Relaxed structures: AlRh on amorphous Al2O3

The learned potential PET-MAD made the oxide and the electrode by melting and quenching. DFT then relaxed the atoms toward forces of 0.1 eV/Å.

A periodic stack of oxide and electrode (Al98O87Rh40), relaxed in r2SCAN:
225
Lattice="10.5 0 0 0 10.5 0 0 0 27.9512" pbc="T T T"
Al 0.629 0.151 0.043
Al 1.969 5.984 0.061
O 8.485 2.16 0.354
O 0.379 6.504 0.505
O 3.981 9.982 0.488
Al 1.12 2.773 0.569
O 8.622 5.573 0.615
O 5.971 6.47 0.566
O 8.387 8.09 0.576
Al 8.006 9.89 0.676
O 2.912 2.329 0.81
Al 4.224 1.1 0.924
O 10.26 3.767 1.211
O 1.429 9.194 1.152
Al 4.648 5.538 1.267
O 0.588 1.226 1.533
Al 6.998 7.513 1.497
O 3.011 6.104 1.58
O 6.501 9.136 1.708
Al 9.985 5.395 1.904
Al 8.674 2.081 2.129
O 8.116 0.38 2.18
O 5.345 1.156 2.271
O 7.328 3.179 2.654
O 5.328 4.802 2.666
Al 1.605 9.233 2.878
Al 6.458 10.351 2.966
O 6.935 6.789 3.097
O 0.578 5.978 3.176
Al 2.269 6.209 3.168
Al 0.608 1.044 3.306
Al 7.169 4.906 3.275
Al 5.952 2.356 3.413
O 8.903 5.185 3.387
O 2.32 0.236 3.509
O 9.794 2.238 3.513
O 0.011 9.8 3.565
O 2.289 7.881 3.823
O 2.915 4.92 4.137
O 5.595 9.24 4.248
O 6.762 1.062 4.352
O 4.63 2.924 4.383
Al 4.72 4.747 4.368
Al 6.139 7.545 4.467
Al 9.846 5.791 4.809
O 6.523 4.541 4.912
O 4.761 6.53 4.915
O 1.004 1.633 5.147
Al 10.172 2.792 5.16
Al 10.171 9.322 5.223
Al 2.275 0.454 5.292
O 10.405 7.509 5.331
O 0.45 4.387 5.426
Al 1.687 7.793 5.548
Al 2.185 4.668 5.748
O 7.24 7.733 5.81
Al 5.045 9.91 5.821
O 3.898 0.786 5.907
O 1.389 9.507 5.897
Al 7.435 1.206 5.991
O 8.66 2.566 6.028
O 8.867 10.158 6.012
Al 4.544 2.494 6.109
O 8.608 5.436 6.139
O 2.429 6.399 6.296
Al 7.461 3.932 6.429
O 3.405 3.738 6.53
O 6.243 2.497 6.631
Al 4.192 6.828 6.629
O 4.082 8.643 6.634
Al 7.726 9.076 6.83
O 6.482 10.316 6.75
Al 7.559 6.425 7.214
O 5.709 6.252 7.314
O 8.283 7.911 8.037
Al 3.785 8.919 8.494
Al 9.449 3.59 9.128
Al 5.444 6.036 9.08
Rh 7.251 4.403 9.259
Al 1.863 4.496 9.629
Rh 1.786 9.86 9.632
Rh 3.196 6.87 9.682
Al 3 2.065 9.831
Al 8.149 8.351 9.772
Rh 4.644 0.338 9.891
Al 9.575 0.51 10.062
Rh 5.602 8.34 10.094
Rh 0.649 2.31 10.211
Al 6.054 2.362 10.25
Al 0.918 7.515 10.253
Rh 4.203 4.26 10.412
Rh 7.249 10.491 10.596
Rh 8.433 2.527 11.145
Al 8.108 5.661 11.251
Al 3.492 8.996 11.258
Rh 9.904 8.977 11.374
Rh 1.92 5.699 11.742
Al 5.401 6.551 11.718
Al 1.309 0.301 11.765
Al 0.011 4.123 11.824
Rh 6.332 4.216 12.011
Al 4.166 1.359 12.138
Rh 7.433 8.041 12.115
Rh 2.245 2.863 12.435
Rh 9.935 6.288 12.755
Al 8.187 10.403 12.828
Al 3.98 4.68 12.87
Rh 5.409 9.83 12.873
Rh 6.56 1.761 12.99
Al 10.144 1.861 13.019
Al 1.196 8.125 12.993
Rh 3.605 7.365 13.209
Rh 8.586 3.69 13.543
Rh 2.823 10.056 13.469
Rh 7.309 6.01 13.923
Rh 10.386 10.137 14.03
Al 8.883 8.07 14.132
Al 1.859 5.613 14.185
Al 5.859 7.905 14.254
Al 5.991 3.788 14.426
Al 2.171 1.56 14.654
Rh 0.603 3.502 14.73
Al 4.897 1.298 14.814
Rh 3.526 3.511 15.022
Al 7.713 1.746 15.129
Al 9.607 5.517 15.137
Rh 7.373 9.769 15.177
Rh 0.503 7.554 15.306
Rh 4.803 5.949 15.415
Al 2.941 7.737 15.669
Rh 4.623 9.532 15.765
Al 10.346 1.464 15.94
Rh 1.712 10.036 16.002
Al 7.217 5.262 16.207
Rh 8.847 3.468 16.465
Al 9.66 9.457 16.482
Rh 2.126 5.517 16.63
Rh 8.415 7.378 16.687
Rh 6.115 2.983 16.784
Al 6.032 7.916 17.005
Al 5.986 0.55 17.145
Rh 3.59 1.428 17.061
Al 1.693 3.146 17.052
Rh 8.446 0.907 17.377
Al 4.125 4.252 17.424
Rh 10.133 5.403 17.698
Rh 0.994 8.174 17.883
Al 3.278 9.58 17.927
Rh 3.742 7.23 17.961
Rh 5.957 5.698 18.101
Al 0.872 0.327 18.215
Rh 10.33 2.542 18.379
Al 8.004 4.31 18.814
Al 9.478 7.346 18.923
Al 1.697 6.108 18.956
Al 6.065 5.408 20.427
O 7.622 4.437 20.729
O 1.617 5.612 20.701
O 9.291 7.142 20.737
O 6.024 1.729 21.202
O 4.626 4.394 21.177
O 6.35 6.959 21.341
O 7.566 9.421 21.426
Al 0.147 6.29 21.549
Al 3.094 5.154 21.618
Al 6.465 0.161 21.818
Al 7.954 7.798 21.761
Al 5.386 3.033 22.129
O 3.626 6.733 22.345
Al 5.088 7.833 22.314
O 4.851 9.61 22.312
Al 8.205 4.145 22.385
O 9.911 4.928 22.554
O 0.883 7.306 22.787
O 2.335 4.26 22.987
O 6.334 4.388 23.128
O 8.492 2.697 23.187
O 4.296 2.175 23.31
O 8.614 7.35 23.424
O 6.524 0.599 23.523
Al 4.47 0.322 23.589
Al 0.689 4.464 23.784
Al 2.409 6.76 23.755
O 5.974 7.385 23.799
O 2.58 0.553 24.024
Al 2.631 2.461 24.077
Al 5.604 5.666 24.189
Al 7.71 1.647 24.27
Al 10.253 7.349 24.327
O 0.894 2.837 24.442
O 2.818 8.285 24.643
O 0.993 5.958 24.731
O 3.936 5.953 24.826
O 0.09 9.118 24.796
Al 7.522 7.425 24.906
Al 1.799 9.729 24.951
O 9.143 1.042 25.206
O 4.82 0.167 25.365
O 7.601 9.148 25.437
O 6.661 2.236 25.588
O 6.697 5.878 25.604
Al 4.955 1.873 25.733
Al 10.257 2.373 25.742
O 3.477 2.828 25.658
Al 3.905 7.431 25.814
Al 9.221 9.853 25.752
O 9.181 7.134 25.89
O 9.515 3.833 26.234
Al 6.063 9.691 26.234
O 5.284 8.189 26.425
O 1.788 9.932 26.709
O 0.704 1.765 27.088
Al 6.212 5.305 27.182
O 2.808 7.338 27.22
O 6.884 0.204 27.448
Al 6.925 2.076 27.409
Al 3.458 3.375 27.372
O 5.038 2.056 27.534
O 9.546 10.021 27.501
O 7.027 3.874 27.578
O 1.925 4.278 27.631
O 4.518 4.771 27.614
Al 9.37 6.928 27.635
Al 8.83 3.901 27.826
Al 2.716 9.007 27.9

A periodic stack of oxide and electrode (Al98O87Rh40), relaxed in r2SCAN:
225
Lattice="10.5 0 0 0 10.5 0 0 0 27.0925" pbc="T T T"
O 2.443 2.007 0.327
O 7.033 2.452 0.325
O 2.132 9.977 0.358
O 6.753 7.541 0.528
Al 0.21 10.014 0.694
Al 8.104 1.087 0.758
Al 2.088 8.005 0.78
O 0.232 3.236 1.077
Al 6.844 4.199 1.147
O 3.956 8.177 1.139
O 5.026 3.654 1.174
Al 1.385 4.759 1.371
O 0.443 8.387 1.562
Al 2.298 0.927 1.679
O 2.125 6.464 1.701
O 10.332 5.382 2.107
O 0.699 0.537 2.184
O 6.412 5.619 2.302
Al 7.057 7.251 2.325
O 8.466 0.721 2.39
Al 9.66 3.733 2.356
O 7.927 3.802 2.494
Al 4.01 3.295 2.579
O 2.565 4.309 2.749
Al 10.415 7.073 2.67
O 3.552 1.543 2.771
Al 4.309 8.389 2.895
O 8.669 7.277 3.124
O 6.069 8.557 3.078
Al 9.893 0.862 3.396
Al 2.539 6.004 3.361
O 10.001 2.705 3.763
Al 6.793 4.524 3.821
O 4.005 6.859 3.785
O 5.133 3.69 3.916
O 3.435 9.589 3.909
O 1.074 6.731 4.046
Al 3.816 0.895 4.487
O 5.693 0.589 4.554
Al 6.355 9.41 4.705
O 10.198 10.253 4.66
O 6.748 6.103 4.83
O 7.481 3.315 5.045
Al 8.383 6.952 4.998
O 2.899 2.563 5.083
O 9.325 5.28 5.062
Al 9.265 3.492 5.214
Al 5.096 6.629 5.288
O 7.805 8.682 5.322
Al 4.287 3.6 5.525
Al 6.645 1.802 5.55
Al 0.378 6.135 5.593
O 5.121 8.395 5.604
Al 3.46 9.075 5.721
O 4.233 5.267 5.935
O 9.853 7.564 5.944
Al 9.399 9.394 5.919
O 7.981 0.804 5.98
O 1.321 4.759 6.022
O 3.581 0.25 6.197
Al 1.504 3.052 6.277
O 10.228 2.551 6.409
O 5.193 2.387 6.463
O 2.461 8.073 6.665
Al 9.025 1.385 7.295
O 9.785 10.227 7.529
Al 4.007 1.347 7.59
O 2.493 2.436 7.623
Rh 4.191 5.897 7.993
Al 2.398 8.208 8.405
Rh 7.017 2.441 8.65
Al 6.089 7.216 8.708
Al 4.949 4.008 9.271
Al 10.333 9.949 9.268
Al 2.299 2.485 9.419
Al 7.086 0.218 9.583
Al 9.09 2.967 9.55
Rh 8.182 8.16 9.638
Rh 7.121 5.184 9.773
Al 2.451 5.848 9.811
Rh 5.148 9.207 9.95
Rh 2.409 10.281 9.877
Rh 4.692 1.518 9.99
Rh 0.633 4.356 10.075
Al 9.364 6.034 10.167
Rh 0.739 7.793 10.249
Rh 4.67 6.324 10.625
Rh 0.369 1.641 10.694
Al 3.11 8.274 11.038
Al 6.591 2.948 11.081
Rh 3.392 3.867 11.181
Al 6.763 7.409 11.364
Rh 8.746 10.233 11.375
Rh 8.797 3.947 11.741
Al 3.034 1.428 11.897
Al 0.918 10.01 11.97
Al 9.554 8.059 12.108
Al 5.845 10.345 12.108
Al 0.988 3.516 12.25
Rh 0.158 5.913 12.453
Rh 6.108 5.185 12.691
Rh 4.821 8.124 12.75
Al 9.562 1.61 12.861
Al 3.42 5.914 12.912
Rh 5.209 2.16 13.015
Rh 1.803 7.891 13.05
Rh 7.509 8.506 13.403
Al 8.447 5.905 13.524
Al 7.438 3.198 13.672
Rh 7.498 0.764 13.752
Rh 1.382 1.322 13.764
Rh 2.821 3.6 13.834
Rh 9.883 9.74 14.098
Rh 10.015 3.782 14.245
Al 2.569 9.722 14.461
Al 6.05 6.914 14.605
Al 0.009 7.404 14.732
Rh 5.077 10.101 14.688
Al 5.004 4.206 14.765
Al 3.774 1.699 15.05
Rh 1.77 5.736 15.008
Rh 3.692 7.597 15.026
Rh 7.298 4.834 15.499
Al 7.337 9.841 15.691
Al 8.731 2.187 15.773
Rh 8.32 7.422 15.819
Al 0.575 0.361 15.879
Al 1.264 3.144 15.936
Rh 6.153 2.06 15.981
Al 9.647 5.054 16.276
Rh 1.541 8.354 16.544
Rh 3.561 3.677 16.695
Al 4.197 9.093 16.907
Al 3.355 6.185 16.98
Rh 5.729 7.113 16.996
Rh 2.817 0.597 17.106
Rh 9.306 9.645 17.155
Al 5.757 4.632 17.485
Rh 10.382 1.865 17.619
Rh 1.131 5.128 17.656
Al 10.156 7.256 17.751
Al 7.754 0.922 17.995
Al 4.749 2.024 18.007
Rh 7.922 3.304 17.966
Rh 7.996 5.933 18.131
Al 7.542 8.314 18.224
Al 0.95 9.975 18.299
Al 9.807 4.447 19.035
Al 3.089 0.533 19.709
O 7.21 0.703 19.762
O 4.675 1.762 19.812
O 7.385 8.577 19.992
O 1.55 10.02 19.994
Al 8.648 2.293 20.306
O 10.084 3.432 20.483
Al 7.223 6.854 20.585
Al 8.253 9.943 20.709
O 4.399 9.956 20.677
O 9.554 0.788 20.761
O 2.359 1.948 20.796
Al 5.792 0.617 20.908
O 5.351 7.037 20.942
O 4.025 4.374 21.148
Al 0.359 10.226 21.232
Al 1.067 3.05 21.336
Al 3.954 2.628 21.356
O 6.989 5.109 21.446
Al 4.328 8.38 21.499
O 9.641 8.956 21.497
Al 5.282 5.428 21.628
O 1.518 4.586 22.048
O 2.713 8.05 21.995
O 8.008 2.564 22.113
O 7.168 10.403 22.073
O 5.29 1.744 22.212
O 7.706 7.352 22.393
Al 7.972 4.271 22.636
O 0.467 2.558 22.945
Al 3.098 4.659 22.878
O 1.013 10.293 22.877
Al 9.157 8.162 22.972
O 5.168 8.672 23.134
Al 7.652 1.161 23.222
O 3.428 2.938 23.16
Al 1.665 8.612 23.218
O 4.717 5.446 23.338
O 9.446 4.941 23.375
Al 0.571 4.259 23.646
Al 6.705 7.993 23.721
O 0.186 7.742 23.757
Al 0.409 1.142 23.911
Al 4.754 2.026 23.942
O 9.16 0.779 24.208
O 7.239 4.327 24.275
O 2.075 5.158 24.32
O 8.16 8.867 24.375
Al 4.088 9.312 24.363
O 6.371 1.126 24.506
O 3.842 0.562 24.592
O 2.53 8.775 24.687
Al 5.623 5.08 24.851
O 6.526 6.763 25.01
Al 8.829 4.676 25.171
O 4.993 3.367 25.331
O 1.338 1.437 25.367
O 10.325 3.714 25.376
Al 0.138 7.542 25.532
Al 8.886 10.158 25.623
O 9.275 6.422 25.761
O 5.17 9.001 25.755
Al 5.918 0.112 25.924
Al 2.631 5.696 25.887
O 4.359 6.119 26.127
Al 2.845 0.765 26.151
O 10.161 9.064 26.232
Al 7.649 6.67 26.377
O 1.619 7.096 26.377
Al 0.967 2.869 26.568
O 7.433 10.325 26.702
O 7.534 4.958 26.772
O 4.7 0.958 26.879
Al 5.305 2.597 26.899
O 2.002 4.42 26.866
Al 5.055 7.614 26.885
O 9.661 0.786 27.006

A periodic stack of oxide and electrode (Al98O87Rh40), relaxed in r2SCAN:
225
Lattice="10.5 0 0 0 10.5 0 0 0 27.5754" pbc="T T T"
O 8.48 8.193 0.037
O 0.229 10.261 0.22
O 5.853 7.222 0.387
O 6.134 10.34 0.372
O 8.312 1.591 0.486
Al 6.774 8.668 0.643
Al 6.585 5.671 0.681
Al 9.54 6.956 0.834
Al 9.829 0.919 1.044
Al 3.548 5.76 1.302
Al 2.462 1.228 1.524
O 5.145 4.836 1.465
Al 1.977 8.427 1.523
O 8.106 6.162 1.638
Al 7.195 0.668 1.773
O 0.53 7.31 1.827
O 0.733 1.649 2.052
O 3.465 2.547 2.124
O 2.25 4.921 2.187
O 3.307 7.36 2.247
O 6.992 9.3 2.338
O 2.426 10.071 2.266
O 6.204 1.94 2.395
O 8.959 0.481 2.562
Al 5.181 3.316 2.582
Al 1.062 5.873 3.148
Al 8.21 5.673 3.305
Al 2.598 3.486 3.385
Al 10.281 1.053 3.538
O 9.913 5.238 3.473
O 7.095 4.394 3.745
Al 6.842 8.591 3.904
O 4.216 4.066 3.954
Al 2.372 10.445 4.024
Al 3.566 7.491 4.088
O 8.067 7.274 4.158
O 5.435 7.568 4.295
O 2.6 1.681 4.367
O 1.448 4.347 4.436
O 1.708 7.035 4.363
O 9.826 2.376 4.537
O 0.645 10.241 4.45
O 3.376 9.195 4.702
Al 10.269 4.097 4.908
O 6.866 9.905 5.193
O 5.282 2.101 5.485
Al 7.216 4.096 5.475
Al 4.193 4.649 5.597
O 3.745 6.379 5.641
O 8.739 5.109 5.752
Al 8.606 6.903 5.814
Al 6.623 1.132 5.874
Al 3.6 1.9 5.867
Al 5.473 6.91 6.018
O 7.802 2.47 6.122
O 5.855 5.083 6.149
Al 1.338 7.06 6.123
O 10.1 7.779 6.069
Al 0.228 9.511 6.089
Al 9.549 1.98 6.315
O 3.154 3.532 6.502
Al 3.397 9.357 6.527
O 0.118 3.362 6.619
O 7.166 7.527 6.648
O 9.783 0.318 6.697
O 1.758 8.7 6.713
O 3.269 0.518 6.799
O 4.883 8.461 6.911
Al 6.511 9.171 6.855
O 1.411 5.758 7.324
Al 1.622 3.904 7.398
O 6.532 0.311 7.465
Al 6.019 0.786 9.097
Al 1.398 5.883 9.213
Al 8.578 4.097 9.462
Rh 1.571 3.269 9.71
Rh 4.264 2.269 9.981
Al 5.391 4.624 9.973
Rh 4.323 9.56 10.029
Al 2.15 0.894 10.096
Al 9.694 10.083 10.208
Rh 0.916 8.233 10.315
Rh 9.809 2.261 10.446
Al 3.42 7.198 10.424
Rh 6.935 2.531 10.634
Rh 7.165 9.755 10.694
Rh 3.184 4.8 10.858
Rh 10.27 5.248 10.923
Rh 7.38 5.563 10.925
Al 6.011 7.634 10.926
Al 8.947 7.59 10.901
Al 5.229 0.696 11.735
Al 2.712 9.434 11.765
Al 8.312 0.977 11.929
Rh 0.612 0.336 12.127
Al 8.592 3.757 12.18
Rh 2.912 2.295 12.274
Al 0.725 3.122 12.252
Al 5.158 3.373 12.32
Rh 5.083 5.972 12.623
Rh 2.33 6.795 12.586
Al 0.436 8.325 12.731
Rh 5.064 8.882 12.909
Rh 8.786 6.404 13.126
Rh 8.765 9.301 13.107
Al 3.05 4.534 13.512
Al 0.461 5.458 13.474
Rh 7.001 2.269 13.651
Al 6.848 4.872 13.892
Al 9.727 1.65 14.014
Al 6.761 7.543 13.962
Al 6.795 10.357 14.029
Rh 4.525 0.833 14.093
Rh 2.553 9.116 14.102
Al 2.058 1.122 14.153
Rh 9.048 3.952 14.568
Al 3.613 6.916 14.602
Rh 1.229 3.411 14.845
Rh 0.259 10.141 14.868
Rh 4.816 3.459 15.04
Rh 0.178 7.389 15.017
Al 4.646 9.218 15.506
Al 8.704 8.903 15.602
Rh 5.531 6.034 15.703
Rh 8.155 6.432 15.803
Rh 8.332 0.931 15.91
Al 5.735 1.224 16.158
Al 7.256 3.615 16.241
Al 10.431 5.274 16.215
Al 1.977 8.285 16.319
Rh 2.75 0.208 16.432
Al 0.467 1.482 16.439
Rh 2.887 5.203 16.352
Al 2.999 2.682 16.588
Rh 9.524 3.216 17.327
Rh 0.153 9.568 17.449
Al 5.013 4.382 17.531
Rh 3.926 7.518 17.464
Al 6.459 7.467 17.552
Al 9.217 7.447 17.781
Rh 5.252 9.784 17.813
Rh 1.04 6.685 17.872
Rh 7.774 9.536 17.866
Rh 6.933 1.977 18.131
Al 1.137 4.051 18.15
Rh 7.225 5.206 18.185
Al 9.367 0.966 18.471
Al 4.322 1.297 18.597
Rh 1.601 1.404 18.596
Al 2.535 9.464 18.667
Rh 3.333 3.47 18.969
Al 3.086 5.871 19.01
O 9.406 0.561 20.313
Al 8.328 9.486 20.276
O 10.031 8.7 20.537
O 2.261 9.314 20.506
Al 7.983 1.761 20.647
O 6.7 5.659 20.634
O 3.044 6.207 20.82
O 4.579 1.01 20.99
O 1.165 1.43 21.047
O 6.774 3.067 21.009
Al 0.556 10.09 21.009
O 7.139 0.182 21.114
O 4.996 8.416 21.077
O 9.415 5.674 21.201
Al 3.211 7.986 21.24
Al 2.887 1.523 21.344
O 9.121 3.021 21.306
Al 7.954 4.549 21.311
O 3.487 3.295 21.367
Al 6.311 7.16 21.391
O 7.805 8.103 21.427
Al 5.202 2.673 21.511
Al 9.464 7.383 21.504
Al 5.553 10.084 21.555
Al 0.215 2.718 21.897
Al 2.668 4.811 21.929
O 0.982 4.329 22.212
O 0.598 9.801 22.774
O 2.841 7.745 22.927
Al 10.024 5.348 22.998
O 10.41 7.116 23.006
O 2.843 1.025 23.069
O 8.121 4.942 23.122
O 5.831 6.843 23.111
O 5.256 2.506 23.26
O 5.248 10.102 23.272
O 3.597 5.063 23.442
O 0.23 2.079 23.533
Al 4.106 6.778 23.752
Al 1.302 0.522 23.887
Al 1.041 8.221 23.944
Al 4.365 1.091 24.045
Al 6.954 5.813 24.135
Al 4.63 3.807 24.344
O 10.381 4.799 24.724
Al 5.486 9.217 24.83
O 1.918 9.566 24.868
O 5.755 4.912 24.962
O 3.656 2.553 25.096
Al 0.088 2.919 25.127
O 1.756 6.847 25.16
O 4.38 7.793 25.209
O 8.164 6.439 25.301
O 7.084 8.954 25.33
O 10.175 8.673 25.41
O 4.685 0.129 25.546
O 1.049 1.275 25.631
Al 8.529 8.158 25.785
O 9.003 3.131 25.905
Al 8.956 4.996 26.072
Al 1.228 5.464 26.193
Al 2.429 2.226 26.254
O 1.422 3.671 26.293
Al 2.983 7.515 26.271
Al 0.91 9.647 26.343
O 5.979 2.338 26.711
Al 5.072 0.936 27.048
Al 7.596 2.8 26.977
O 10.188 5.84 27.139
O 2.856 5.999 27.244
O 7.565 4.583 27.255
O 2.196 8.656 27.355
O 3.229 1.249 27.499

A periodic stack of oxide and electrode (Al98O87Rh40), relaxed in r2SCAN:
225
Lattice="10.5 0 0 0 10.5 0 0 0 27.2228" pbc="T T T"
O 8.044 3.137 0.104
O 5.313 3.292 0.193
O 8.973 5.743 0.213
O 8.253 0.388 0.413
O 5.916 6.689 0.51
Al 4.973 5.172 0.576
Al 7.698 6.95 0.681
O 3.644 8.557 0.75
O 3.211 5.097 0.947
O 4.32 0.834 1.021
Al 2.779 10.234 1.248
Al 0.574 2.034 1.318
Al 6.718 3.229 1.26
O 0.73 6.311 1.304
Al 2.134 7.593 1.259
Al 5.466 8.334 1.351
O 7.443 8.541 1.524
O 1.324 3.489 1.806
O 1.951 1.124 1.949
Al 8.191 0.743 2.113
O 6.159 4.65 2.105
O 1.586 9.131 2.105
O 6.728 1.765 2.248
O 9.726 1.597 2.377
Al 1.982 5.078 2.385
Al 5.207 0.868 2.524
Al 9.951 6.32 2.633
O 8.141 6.411 2.583
O 5.309 9.65 2.673
O 2.72 6.764 2.78
Al 2.534 2.462 3.024
O 5.466 7.3 3.076
O 9.904 8.046 3.193
Al 8.164 8.422 3.182
O 3.036 4.088 3.489
Al 6.505 5.776 3.521
O 7.958 10.25 3.539
O 4.126 1.692 3.602
O 0.447 5.266 3.61
Al 0.692 9.145 3.665
Al 10.18 1.633 4.104
Al 3.862 6.825 4.14
O 1.338 2.137 4.302
Al 5.71 8.883 4.293
O 5.036 5.476 4.627
O 10.373 10.442 4.611
O 7.362 7.939 4.739
O 8.685 2.277 4.756
O 7.668 5.189 4.986
O 1.579 8.557 5.047
O 5.779 0.049 5.06
Al 3.7 4.453 5.085
O 4.222 8.326 5.09
Al 7.385 0.869 5.152
Al 0.907 5.291 5.321
Al 4.653 1.523 5.363
O 2.615 5.859 5.38
O 6.328 2.397 5.559
Al 7.735 3.517 5.676
O 3.125 0.538 5.92
O 10.26 6.544 5.926
Al 8.238 6.705 5.931
Al 2.989 9.282 5.904
Al 1.956 2.097 5.976
O 3.591 2.939 5.955
O 0.955 3.806 6.28
Al 9.933 10.488 6.428
O 8.249 0.351 6.568
Al 0.807 7.877 6.585
O 0.432 1.432 6.775
O 8.682 3.682 7.212
O 10.148 8.972 7.19
O 2.332 8.541 7.381
Al 10.393 3.032 7.504
Al 6.278 6.45 8.427
Rh 8.503 7.253 8.385
Rh 7.946 0.318 8.733
Al 8.566 4.731 8.757
Al 2.506 9.175 9.043
Rh 4.829 4.812 9.457
Al 2.525 5.855 9.529
Al 2.699 1.781 9.579
Rh 0.126 5.939 9.601
Al 6.758 8.922 9.614
Rh 4.525 0.109 9.695
Rh 0.552 3.259 9.79
Rh 4.522 7.638 9.795
Al 9.573 9.212 9.824
Al 5.585 2.48 9.881
Al 9.241 1.604 10.391
Rh 0.985 0.175 10.456
Al 6.662 4.958 10.895
Rh 1.525 7.903 10.919
Al 8.712 6.824 10.973
Rh 2.869 3.692 11.09
Rh 6.877 0.585 11.182
Rh 9.037 4.234 11.237
Al 3.671 9.129 11.496
Al 4.07 5.933 11.653
Al 0.925 5.144 11.88
Al 5.944 7.765 11.926
Al 4.543 1.234 11.977
Al 1.064 2.098 12.056
Al 7.295 2.769 12.194
Rh 8.027 8.904 12.16
Rh 5.162 3.802 12.529
Al 0.037 9.387 12.522
Rh 9.3 1.564 12.936
Rh 7.324 5.94 13.017
Rh 2.349 10.318 13.049
Rh 10.07 6.91 13.062
Al 2.19 7.368 13.216
Rh 5.229 9.753 13.401
Rh 3.058 2.324 13.538
Rh 2.789 4.943 13.572
Al 7.234 0.556 13.725
Al 9.061 4.302 13.83
Rh 4.798 6.848 13.98
Rh 0.714 3.206 14.341
Al 6.865 8.209 14.541
Al 0.588 0.651 14.635
Rh 7.067 2.945 14.69
Rh 8.984 9.6 14.656
Al 4.931 1.509 14.917
Al 5.041 4.468 14.934
Al 3.491 8.934 14.885
Al 0.821 5.646 14.956
Rh 1.002 8.614 14.962
Al 9.075 6.973 15.295
Rh 2.708 0.684 15.944
Rh 9.223 1.652 15.883
Rh 2.912 3.611 15.864
Rh 7.011 5.611 15.938
Rh 2.83 6.579 15.966
Rh 9.532 4.414 16.32
Al 7.342 0.286 16.512
Al 5.304 7.238 16.537
Rh 5.111 9.809 16.568
Al 0.799 2.506 16.819
Rh 7.717 8.28 16.978
Al 9.887 9.63 16.985
Rh 5.147 2.667 17.102
Al 7.527 3.151 17.13
Rh 0.222 7.195 17.215
Al 2.21 8.878 17.244
Al 1.333 5.058 17.6
Al 4.109 4.952 17.672
Al 8.622 6.105 17.931
Rh 1.056 0.385 18.101
Al 3.972 0.728 18.386
Rh 2.602 3.08 18.388
Rh 3.908 7.496 18.432
Rh 6.527 0.719 18.715
Al 5.988 8.853 18.675
O 9.168 5.727 19.58
Al 0.024 7.126 20.021
O 3.191 0.479 20.141
O 0.259 0.412 20.155
O 7.895 1.455 20.507
Al 1.657 9.943 20.536
O 1.592 8.172 20.589
Al 9.095 4.438 20.709
O 7.364 4.047 20.846
Al 9.592 1.409 20.914
O 10.267 3.15 20.956
O 1.013 5.81 21.072
O 9.407 7.994 21.062
Al 3.606 1.698 21.335
Al 6.731 2.457 21.327
O 4.999 2.798 21.288
O 6.594 7.122 21.627
O 2.632 3.171 21.743
Al 1.144 4.132 21.687
Al 7.19 5.478 21.903
Al 2.172 7.054 21.923
Al 8.05 8.203 22.084
O 3.544 5.811 22.24
O 3.764 8.232 22.206
Al 4.19 4.115 22.324
O 8.914 5.3 22.273
O 1.809 10.319 22.366
Al 5.009 6.981 22.57
O 9.572 0.936 22.696
O 7.347 9.631 22.728
O 4.165 0.777 22.81
O 5.772 5.019 22.793
Al 3.385 9.706 23.036
O 6.767 1.861 23.098
O 0.669 4.581 23.315
Al 7.951 0.538 23.451
Al 0.616 0.571 23.459
Al 10.037 6.187 23.451
O 1.114 7.356 23.498
O 8.535 7.342 23.609
Al 5.149 1.773 23.916
O 4.522 3.424 24.015
O 5.631 6.992 24.27
O 1.139 2.026 24.388
Al 5.401 5.081 24.648
O 3.282 9.055 24.7
Al 0.388 3.673 24.765
Al 7.348 7.021 24.869
Al 1.532 8.428 24.947
O 0.761 10.061 24.885
O 8.052 0.445 25.248
O 9.27 3.104 25.245
O 9.738 5.684 25.16
O 7.07 5.23 25.347
O 4.849 0.943 25.47
Al 1.518 1.124 25.913
O 4.265 5.148 25.993
Al 8.518 4.524 26.096
O 1.153 4.596 26.16
Al 4.157 9.712 26.155
O 7.899 7.964 26.267
Al 8.834 1.702 26.403
O 2.764 2.544 26.481
O 1.3 7.542 26.472
Al 2.801 4.32 26.617
Al 7.467 9.685 26.574
Al 0.204 6.096 26.697
O 2.57 10.451 26.71
O 0.106 1.548 26.932
Al 4.349 1.927 26.873
O 5.742 9.374 26.873
